Relaxed structures: R-3m MgCN2(11-20) on P3221 SiO2(10-10)

3 cells of MgCN2(11-20) on 3 of SiO2(10-10), with [1-100] along [0001]; the film is strained by +3.6% and −4.2% in the plane and −0.3% along its normal. The learned potential PET-MAD placed the film on the substrate, for up to three pairs of terminations. DFT then relaxed up to 6 Å on each side of the interface, with the rest of the substrate held and the rest of the film rigid, and the same atoms of each slab alone.

The interface (36 C, 36 Mg, 72 N, 90 O and 45 Si atoms), relaxed in r2SCAN+rVV10:
279
Lattice="0 5.3827 0 -14.622 0 0 0 0 53.76" pbc="T T F"
O -13.638 3.945 6.867
O -8.764 3.945 6.867
O -3.89 3.945 6.867
O -11.87 0.761 7.106
O -6.996 0.761 7.106
O -2.122 0.761 7.106
Si -13.154 5.165 7.656
Si -8.28 5.165 7.656
Si -3.406 5.165 7.656
Si -10.784 1.584 7.874
Si -5.91 1.584 7.874
Si -1.036 1.584 7.874
O -14.216 1.032 7.963
O -9.342 1.032 7.963
O -4.468 1.032 7.963
O -11.064 2.802 8.819
O -6.19 2.802 8.819
O -1.316 2.802 8.819
O -12.652 4.863 9.221
O -7.778 4.863 9.221
O -2.904 4.863 9.221
Si -11.986 3.586 9.916
Si -7.112 3.586 9.916
Si -2.238 3.586 9.916
O -12.996 2.469 10.491
O -8.122 2.469 10.491
O -3.248 2.469 10.491
O -11.05 4.16 11.102
O -6.176 4.16 11.102
O -1.302 4.16 11.102
O -10.09 1.18 11.625
O -5.216 1.18 11.625
O -0.342 1.18 11.625
Si -13.493 1.802 11.87
Si -8.619 1.802 11.87
Si -3.745 1.802 11.87
Si -11.053 0 12.171
Si -6.179 0 12.171
Si -1.305 0 12.171
O -12.53 0.604 12.397
O -7.656 0.604 12.397
O -2.782 0.604 12.397
O -13.515 2.984 12.966
O -8.641 2.984 12.966
O -3.767 2.984 12.966
O -10.51 4.779 13.563
O -5.636 4.779 13.563
O -0.762 4.779 13.563
Si -14.449 3.588 14.132
Si -9.575 3.588 14.132
Si -4.701 3.588 14.132
O -10.51 2.398 14.7
O -5.636 2.398 14.7
O -0.762 2.398 14.7
O -13.515 4.193 15.298
O -8.641 4.193 15.298
O -3.767 4.193 15.298
O -12.53 1.19 15.866
O -7.656 1.19 15.866
O -2.782 1.19 15.866
Si -11.053 1.794 16.092
Si -6.179 1.794 16.092
Si -1.305 1.794 16.092
Si -13.49 0 16.392
Si -8.616 0 16.392
Si -3.742 0 16.392
O -10.093 0.604 16.618
O -5.219 0.604 16.618
O -0.345 0.604 16.618
O -11.078 2.984 17.186
O -6.204 2.984 17.186
O -1.33 2.984 17.186
O -12.947 4.779 17.784
O -8.073 4.779 17.784
O -3.199 4.779 17.784
Si -12.012 3.588 18.353
Si -7.138 3.588 18.353
Si -2.264 3.588 18.353
O -12.947 2.398 18.921
O -8.073 2.398 18.921
O -3.199 2.398 18.921
O -11.078 4.193 19.519
O -6.204 4.193 19.519
O -1.33 4.193 19.519
O -10.093 1.19 20.087
O -5.219 1.19 20.087
O -0.345 1.19 20.087
Si -13.49 1.794 20.313
Si -8.616 1.794 20.313
Si -3.742 1.794 20.313
Si -11.053 0 20.613
Si -6.179 0 20.613
Si -1.305 0 20.613
O -12.53 0.604 20.839
O -7.656 0.604 20.839
O -2.782 0.604 20.839
O -13.515 2.984 21.407
O -8.641 2.984 21.407
O -3.767 2.984 21.407
O -10.582 4.711 22.01
O -5.634 4.785 22.003
O -0.765 4.776 22.003
Si -14.415 3.63 22.596
Si -9.549 3.598 22.56
Si -4.683 3.608 22.586
O -5.63 2.413 23.131
O -10.302 2.28 23.165
O -0.68 2.495 23.325
O -13.422 4.368 23.651
O -8.647 4.355 23.652
O -3.763 4.22 23.755
O -12.498 1.419 24.286
O -7.694 1.352 24.334
O -2.716 1.154 24.371
Si -10.993 1.884 24.552
Si -6.141 1.866 24.562
Si -1.291 1.839 24.683
Si -13.414 0.149 24.766
Si -8.536 0.08 24.811
Si -3.733 5.382 24.902
O -5.228 0.625 25.038
O -0.252 0.664 25.149
O -10.203 0.476 25.202
O -10.788 3.153 25.499
O -6.118 3.098 25.599
O -1.388 2.945 25.846
O -8.037 4.817 26.143
O -12.611 4.97 26.06
Si -11.065 4.528 26.297
O -3.229 4.736 26.283
Si -7.181 3.555 26.749
Si -2.554 3.393 26.934
O -8.143 2.429 27.248
O -3.566 2.237 27.27
O -10.717 4.535 27.797
N -6.558 4.255 28.189
N -1.787 3.799 28.449
C -5.509 4.73 28.63
C -0.56 3.794 28.698
Mg -12.345 4.981 28.867
Mg -3.456 1.498 29.011
N -11.977 1.593 28.996
N -14.028 3.788 29.01
Mg -8.363 3.051 29.085
N -4.525 5.171 29.144
C -10.768 1.568 29.249
N -9.594 1.523 29.534
N -2.114 0.798 30.485
C -0.877 0.823 30.645
N -6.914 2.334 30.605
C -5.692 2.44 30.592
Mg -13.018 2.515 30.561
N -4.467 2.545 30.587
Mg -3.237 4.352 30.607
C -10.429 4.243 30.73
N -9.198 4.212 30.712
N -11.648 4.275 30.735
N -14.307 0.851 30.828
Mg -8.27 0.696 30.854
Mg -3.184 1.64 32.229
N -1.98 3.453 32.15
C -0.748 3.462 32.217
N -6.856 5.158 32.249
N -11.74 1.631 32.282
Mg -8.043 3.363 32.333
N -14.149 3.468 32.285
Mg -12.958 5.247 32.26
C -5.628 5.194 32.265
N -4.403 5.224 32.287
C -10.522 1.616 32.377
N -9.296 1.603 32.477
N -1.947 0.736 33.854
C -0.717 0.744 33.903
Mg -12.913 2.54 33.9
N -6.794 2.49 33.91
C -5.567 2.516 33.902
N -4.34 2.539 33.895
N -11.687 4.319 33.915
C -10.461 4.311 33.934
Mg -3.146 4.33 33.885
Mg -8.034 0.707 33.969
N -14.116 0.751 33.955
N -9.232 4.305 33.95
N -11.666 1.59 35.545
C -10.446 1.63 35.547
Mg -3.133 1.626 35.545
N -9.227 1.669 35.549
Mg -8.007 3.42 35.545
N -1.918 3.384 35.545
C -0.698 3.425 35.547
N -14.101 3.463 35.549
Mg -12.88 5.215 35.545
N -6.792 5.178 35.545
C -5.572 5.219 35.547
N -4.353 5.257 35.549
Mg -8.007 0.729 37.163
N -1.918 0.693 37.162
C -0.698 0.733 37.164
N -14.101 0.771 37.166
Mg -12.88 2.523 37.163
N -6.792 2.487 37.162
C -5.572 2.527 37.164
N -4.353 2.566 37.166
N -11.666 4.281 37.162
C -10.446 4.322 37.164
Mg -3.133 4.317 37.163
N -9.227 4.36 37.166
N -11.666 1.59 38.779
C -10.446 1.63 38.781
Mg -3.133 1.626 38.779
N -9.227 1.669 38.783
Mg -8.007 3.42 38.779
N -1.918 3.384 38.779
C -0.698 3.425 38.781
N -14.101 3.463 38.783
Mg -12.88 5.215 38.779
N -6.792 5.178 38.779
C -5.572 5.219 38.781
N -4.353 5.257 38.783
Mg -8.007 0.729 40.396
N -1.918 0.693 40.396
C -0.698 0.733 40.398
N -14.101 0.771 40.4
Mg -12.88 2.523 40.396
N -6.792 2.487 40.396
C -5.572 2.527 40.398
N -4.353 2.566 40.4
N -11.666 4.281 40.396
C -10.446 4.322 40.398
Mg -3.133 4.317 40.396
N -9.227 4.36 40.4
N -11.666 1.59 42.013
C -10.446 1.63 42.015
Mg -3.133 1.626 42.013
N -9.227 1.669 42.017
Mg -8.007 3.42 42.013
N -1.918 3.384 42.013
C -0.698 3.425 42.015
N -14.101 3.463 42.017
Mg -12.88 5.215 42.013
N -6.792 5.178 42.013
C -5.572 5.219 42.015
N -4.353 5.257 42.017
Mg -8.01 0.732 43.591
N -1.92 0.7 43.637
C -0.695 0.731 43.637
N -14.091 0.761 43.641
Mg -12.884 2.526 43.591
N -6.794 2.495 43.637
C -5.569 2.525 43.637
N -4.343 2.555 43.641
N -11.668 4.289 43.637
C -10.443 4.319 43.637
N -9.217 4.35 43.641
Mg -3.136 4.321 43.591
N -11.662 1.566 45.245
N -9.224 1.695 45.246
N -1.914 3.361 45.245
N -14.098 3.49 45.246
N -6.788 5.155 45.245
N -4.35 5.284 45.246
C -10.443 1.63 45.25
C -0.695 3.425 45.25
C -5.569 5.219 45.25
Mg -3.135 1.632 45.37
Mg -8.009 3.426 45.37
Mg -12.883 5.22 45.37
Mg -8.007 0.735 46.666
Mg -12.881 2.529 46.666
Mg -3.133 4.323 46.666
N -1.907 0.543 46.887
C -0.696 0.734 46.913
N -14.106 0.922 46.891
N -6.781 2.337 46.887
C -5.57 2.528 46.913
N -4.358 2.717 46.891
N -11.655 4.131 46.887
C -10.444 4.323 46.913
N -9.232 4.511 46.891

The strained slab of R-3m MgCN2(11-20) alone (36 C, 36 Mg and 72 N atoms), relaxed in r2SCAN+rVV10:
144
Lattice="0 5.3827 0 -14.622 0 0 0 0 32" pbc="T T F"
N -1.644 1.236 7.065
C -2.857 1.424 7.05
N -4.071 1.612 7.066
N -11.392 3.03 7.065
C -12.606 3.218 7.05
N -13.819 3.406 7.066
N -6.518 4.824 7.065
C -7.731 5.012 7.05
N -8.945 5.201 7.066
Mg -10.169 1.424 7.281
Mg -5.295 3.218 7.281
Mg -0.421 5.012 7.281
Mg -5.295 0.526 8.582
Mg -0.421 2.32 8.582
Mg -10.169 4.115 8.582
C -12.607 0.526 8.708
N -11.384 0.478 8.711
N -13.829 0.574 8.713
C -7.733 2.32 8.708
N -6.51 2.272 8.711
N -8.955 2.368 8.713
C -2.859 4.115 8.708
N -1.636 4.066 8.711
N -4.081 4.162 8.713
N -4.089 1.435 10.317
C -2.86 1.423 10.317
N -1.632 1.41 10.315
N -13.837 3.23 10.317
C -12.608 3.217 10.317
N -11.38 3.204 10.315
N -8.963 5.024 10.317
C -7.734 5.011 10.317
N -6.506 4.998 10.315
Mg -10.172 1.423 10.366
Mg -5.298 3.217 10.366
Mg -0.424 5.011 10.366
Mg -5.299 0.525 11.935
Mg -0.425 2.319 11.935
Mg -10.173 4.113 11.935
N -13.837 0.532 11.956
C -12.611 0.525 11.955
N -11.384 0.517 11.954
N -8.963 2.326 11.956
C -7.737 2.319 11.955
N -6.51 2.312 11.954
N -4.089 4.12 11.957
C -2.863 4.113 11.955
N -1.636 4.106 11.954
Mg -10.177 1.419 13.578
C -2.863 1.423 13.579
N -1.643 1.383 13.577
N -4.083 1.462 13.581
C -12.611 3.218 13.579
N -11.391 3.177 13.577
Mg -5.303 3.213 13.578
N -13.831 3.256 13.581
C -7.737 5.012 13.579
N -6.517 4.972 13.577
Mg -0.429 5.008 13.578
N -8.957 5.05 13.581
C -12.611 0.526 15.196
N -11.391 0.486 15.194
Mg -5.303 0.522 15.194
N -13.831 0.565 15.198
C -7.737 2.32 15.196
N -6.517 2.28 15.194
Mg -0.429 2.316 15.194
N -8.957 2.359 15.198
Mg -10.177 4.111 15.194
C -2.863 4.115 15.196
N -1.643 4.074 15.194
N -4.083 4.153 15.198
Mg -10.177 1.419 16.811
C -2.863 1.423 16.813
N -1.643 1.383 16.811
N -4.083 1.462 16.815
C -12.611 3.218 16.813
N -11.391 3.177 16.811
Mg -5.303 3.213 16.811
N -13.831 3.256 16.815
C -7.737 5.012 16.813
N -6.517 4.972 16.811
Mg -0.429 5.008 16.811
N -8.957 5.05 16.815
C -12.611 0.526 18.43
N -11.391 0.486 18.428
Mg -5.303 0.522 18.428
N -13.831 0.565 18.432
C -7.737 2.32 18.43
N -6.517 2.28 18.428
Mg -0.429 2.316 18.428
N -8.957 2.359 18.432
Mg -10.177 4.111 18.428
C -2.863 4.115 18.43
N -1.643 4.074 18.428
N -4.083 4.153 18.432
Mg -10.177 1.419 20.045
C -2.863 1.423 20.047
N -1.643 1.383 20.045
N -4.083 1.462 20.049
C -12.611 3.218 20.047
N -11.391 3.177 20.045
Mg -5.303 3.213 20.045
N -13.831 3.256 20.049
C -7.737 5.012 20.047
N -6.517 4.972 20.045
Mg -0.429 5.008 20.045
N -8.957 5.05 20.049
Mg -5.299 0.525 21.623
Mg -0.425 2.32 21.623
Mg -10.173 4.114 21.623
C -12.615 0.524 21.669
N -11.389 0.494 21.669
N -13.84 0.554 21.672
N -8.966 2.349 21.672
C -7.741 2.318 21.669
N -6.515 2.288 21.669
N -4.092 4.143 21.672
C -2.867 4.112 21.669
N -1.641 4.082 21.669
C -2.866 1.423 23.282
N -1.648 1.36 23.276
N -4.085 1.488 23.278
C -12.614 3.218 23.282
N -11.396 3.154 23.276
N -13.833 3.283 23.278
N -6.522 4.948 23.276
C -7.74 5.012 23.282
N -8.959 5.077 23.278
Mg -10.175 1.425 23.402
Mg -5.301 3.219 23.402
Mg -0.427 5.013 23.402
Mg -5.303 0.528 24.698
Mg -0.429 2.322 24.698
Mg -10.177 4.116 24.698
N -11.402 0.336 24.919
C -12.613 0.527 24.945
N -13.825 0.715 24.923
N -6.528 2.13 24.919
C -7.739 2.321 24.945
N -8.951 2.51 24.923
N -1.654 3.925 24.919
C -2.865 4.116 24.945
N -4.077 4.304 24.923

The interface (36 C, 36 Mg, 72 N, 90 O and 45 Si atoms), relaxed in r2SCAN+rVV10:
279
Lattice="0 5.3827 0 -14.622 0 0 0 0 56" pbc="T T F"
O -10.149 4.505 7.571
O -5.275 4.505 7.571
O -0.401 4.505 7.571
Si -9.779 3.753 8.822
Si -4.905 3.753 8.822
Si -0.031 3.753 8.822
O -10.487 2.419 9.364
O -5.613 2.419 9.364
O -0.739 2.419 9.364
O -13.547 4.196 9.918
O -8.673 4.196 9.918
O -3.799 4.196 9.918
O -12.494 1.178 10.508
O -7.62 1.178 10.508
O -2.746 1.178 10.508
Si -11.027 1.794 10.754
Si -6.153 1.794 10.754
Si -1.279 1.794 10.754
Si -13.462 5.38 11.03
Si -8.588 5.38 11.03
Si -3.714 5.38 11.03
O -10.067 0.599 11.26
O -5.193 0.599 11.26
O -0.319 0.599 11.26
O -11.06 2.972 11.856
O -6.186 2.972 11.856
O -1.312 2.972 11.856
O -12.926 4.76 12.413
O -8.052 4.76 12.413
O -3.178 4.76 12.413
Si -12.003 3.579 13.016
Si -7.129 3.579 13.016
Si -2.255 3.579 13.016
O -12.946 2.396 13.581
O -8.072 2.396 13.581
O -3.198 2.396 13.581
O -11.078 4.193 14.181
O -6.204 4.193 14.181
O -1.33 4.193 14.181
O -10.093 1.19 14.75
O -5.219 1.19 14.75
O -0.345 1.19 14.75
Si -13.49 1.794 14.976
Si -8.616 1.794 14.976
Si -3.742 1.794 14.976
Si -11.053 0 15.276
Si -6.179 0 15.276
Si -1.305 0 15.276
O -12.53 0.604 15.501
O -7.656 0.604 15.501
O -2.782 0.604 15.501
O -13.515 2.984 16.07
O -8.641 2.984 16.07
O -3.767 2.984 16.07
O -10.51 4.779 16.668
O -5.636 4.779 16.668
O -0.762 4.779 16.668
Si -14.449 3.588 17.236
Si -9.575 3.588 17.236
Si -4.701 3.588 17.236
O -10.51 2.398 17.804
O -5.636 2.398 17.804
O -0.762 2.398 17.804
O -13.515 4.193 18.402
O -8.641 4.193 18.402
O -3.767 4.193 18.402
O -12.53 1.19 18.971
O -7.656 1.19 18.971
O -2.782 1.19 18.971
Si -11.053 1.794 19.197
Si -6.179 1.794 19.197
Si -1.305 1.794 19.197
Si -13.49 0 19.497
Si -8.616 0 19.497
Si -3.742 0 19.497
O -10.093 0.604 19.723
O -5.219 0.604 19.723
O -0.345 0.604 19.723
O -11.078 2.984 20.291
O -6.204 2.984 20.291
O -1.33 2.984 20.291
O -12.947 4.779 20.889
O -8.073 4.779 20.889
O -3.199 4.779 20.889
Si -12.012 3.588 21.457
Si -7.138 3.588 21.457
Si -2.264 3.588 21.457
O -12.947 2.398 22.025
O -8.073 2.398 22.025
O -3.199 2.398 22.025
O -11.078 4.193 22.623
O -6.204 4.193 22.623
O -1.33 4.193 22.623
O -10.093 1.19 23.192
O -5.219 1.19 23.192
O -0.345 1.19 23.192
Si -13.49 1.794 23.418
Si -8.616 1.794 23.418
Si -3.742 1.794 23.418
Si -6.19 0.004 23.705
Si -1.301 0 23.716
Si -11.034 5.377 23.727
O -12.521 0.605 23.946
O -7.66 0.589 23.925
O -2.784 0.607 23.952
O -8.605 2.95 24.532
O -13.542 2.98 24.53
O -3.795 2.946 24.553
O -10.404 4.772 25.067
O -5.621 4.802 25.105
O -0.796 4.776 25.11
Si -14.423 3.647 25.711
Si -9.551 3.55 25.705
Si -4.746 3.582 25.682
O -10.62 2.434 26.177
O -5.649 2.445 26.357
O -0.703 2.486 26.385
O -3.686 4.297 26.752
O -13.489 4.412 26.786
O -8.514 4.01 26.877
O -7.744 1.084 27.361
Si -3.875 0.307 27.471
O -10.308 0.201 27.602
O -2.739 1.355 27.577
Si -10.949 1.697 27.591
O -12.561 1.376 27.658
Si -6.366 1.848 27.732
Si -1.239 2.087 27.87
Si -8.75 5.279 27.88
Si -13.5 0.113 27.986
O -5.311 0.548 28.012
O -0.368 0.743 28.284
O -10.351 2.468 28.814
O -1.343 3.316 28.837
O -6.329 2.85 28.919
N -13.305 4.682 29.487
N -8.619 5.157 29.592
C -12.448 4.052 30.148
Mg -0.84 4.744 30.061
C -7.531 5.073 30.204
Mg -10.337 1.848 30.581
Mg -5.463 3.149 30.603
N -1.745 1.078 30.709
C -2.944 1.337 30.687
N -4.138 1.575 30.671
N -6.525 4.984 30.835
N -11.714 3.474 30.884
N -1.584 3.918 32.048
N -11.308 0.704 32.1
N -9.021 2.525 32.06
C -2.816 4.024 32.12
Mg -5.267 0.553 32.178
C -12.55 0.653 32.191
Mg -0.629 2.063 32.211
C -7.794 2.429 32.155
N -4.031 4.141 32.19
N -13.754 0.586 32.278
N -6.584 2.33 32.264
Mg -10.33 4.225 32.315
N -8.968 5.1 33.74
Mg -10.175 1.506 33.809
N -13.87 3.158 33.772
C -12.65 3.223 33.828
Mg -5.298 3.241 33.83
Mg -0.421 4.921 33.755
C -7.737 5.059 33.798
N -1.673 1.3 33.879
N -4.12 1.436 33.857
C -2.899 1.367 33.865
N -11.423 3.286 33.886
N -6.517 5.022 33.865
N -13.829 0.502 35.45
C -12.604 0.529 35.441
N -11.375 0.556 35.427
C -7.735 2.349 35.442
Mg -0.427 2.282 35.448
N -8.963 2.372 35.414
C -2.86 4.094 35.438
N -1.633 4.062 35.421
Mg -5.308 0.531 35.463
N -6.511 2.327 35.47
N -4.087 4.128 35.454
Mg -10.179 4.151 35.468
Mg -10.173 1.424 37.078
C -2.859 1.428 37.08
N -1.639 1.388 37.077
N -4.079 1.467 37.081
C -12.607 3.223 37.08
N -11.387 3.182 37.077
Mg -5.299 3.218 37.078
N -13.827 3.261 37.081
C -7.733 5.017 37.08
N -6.513 4.977 37.077
Mg -0.425 5.013 37.078
N -8.953 5.055 37.081
C -12.607 0.531 38.696
N -11.387 0.491 38.694
Mg -5.299 0.527 38.695
N -13.827 0.57 38.698
C -7.733 2.325 38.696
N -6.513 2.285 38.694
Mg -0.425 2.321 38.695
N -8.953 2.364 38.698
Mg -10.173 4.115 38.695
C -2.859 4.12 38.696
N -1.639 4.079 38.694
N -4.079 4.158 38.698
Mg -10.173 1.424 40.312
C -2.859 1.428 40.313
N -1.639 1.388 40.311
N -4.079 1.467 40.315
C -12.607 3.223 40.313
N -11.387 3.182 40.311
Mg -5.299 3.218 40.312
N -13.827 3.261 40.315
C -7.733 5.017 40.313
N -6.513 4.977 40.311
Mg -0.425 5.013 40.312
N -8.953 5.055 40.315
C -12.607 0.531 41.93
N -11.387 0.491 41.928
Mg -5.299 0.527 41.929
N -13.827 0.57 41.932
C -7.733 2.325 41.93
N -6.513 2.285 41.928
Mg -0.425 2.321 41.929
N -8.953 2.364 41.932
Mg -10.173 4.115 41.929
C -2.859 4.12 41.93
N -1.639 4.079 41.928
N -4.079 4.158 41.932
Mg -10.173 1.424 43.545
C -2.859 1.428 43.547
N -1.639 1.388 43.545
N -4.079 1.467 43.549
C -12.607 3.223 43.547
N -11.387 3.182 43.545
Mg -5.299 3.218 43.545
N -13.827 3.261 43.549
C -7.733 5.017 43.547
N -6.513 4.977 43.545
Mg -0.425 5.013 43.545
N -8.953 5.055 43.549
Mg -5.295 0.53 45.123
Mg -0.421 2.325 45.123
Mg -10.169 4.119 45.123
C -12.611 0.529 45.169
N -11.385 0.499 45.169
N -13.836 0.559 45.173
C -7.737 2.323 45.169
N -6.511 2.293 45.169
N -8.962 2.354 45.173
N -4.088 4.148 45.173
C -2.863 4.117 45.169
N -1.637 4.087 45.169
C -2.862 1.428 46.782
N -1.644 1.365 46.777
N -4.081 1.493 46.778
C -12.61 3.223 46.782
N -11.392 3.159 46.777
N -13.829 3.288 46.778
C -7.736 5.017 46.782
N -6.518 4.953 46.777
N -8.955 5.082 46.778
Mg -10.171 1.43 46.902
Mg -5.297 3.224 46.902
Mg -0.423 5.018 46.902
Mg -5.299 0.533 48.198
Mg -0.425 2.327 48.198
Mg -10.173 4.121 48.198
N -11.398 0.341 48.419
C -12.609 0.532 48.445
N -13.821 0.721 48.423
N -6.524 2.135 48.419
C -7.735 2.326 48.445
N -8.947 2.515 48.423
N -1.65 3.93 48.419
C -2.861 4.121 48.445
N -4.073 4.309 48.423
